Relaxed crystal structures

Sc10Tl3Sb3 (P-62m), relaxed in r2SCAN:
{"group": "P-62m", "cell": {"a": 8.407, "c": 6.117}, "sites": [["Sc", "3f", 0.2375, 0, 0], ["Sc", "3g", 0.7631, 0, 0.5], ["Sc", "4h", "1/3", "2/3", 0.247], ["Tl", "3f", 0.6079, 0, 0], ["Sb", "3g", 0.3932, 0, 0.5]]}

Sc3SnSb2 (Cmcm), relaxed in r2SCAN:
{"group": "Cmcm", "cell": {"a": 4.206, "b": 34.382, "c": 4.14}, "sites": [["Sc", "4c", 0, 0.0399, 0.25], ["Sc", "4c", 0, 0.2081, 0.25], ["Sc", "4c", 0, 0.3779, 0.25], ["Sn", "4c", 0, 0.4676, 0.25], ["Sb", "4c", 0, 0.1228, 0.25], ["Sb", "4c", 0, 0.2932, 0.25]]}
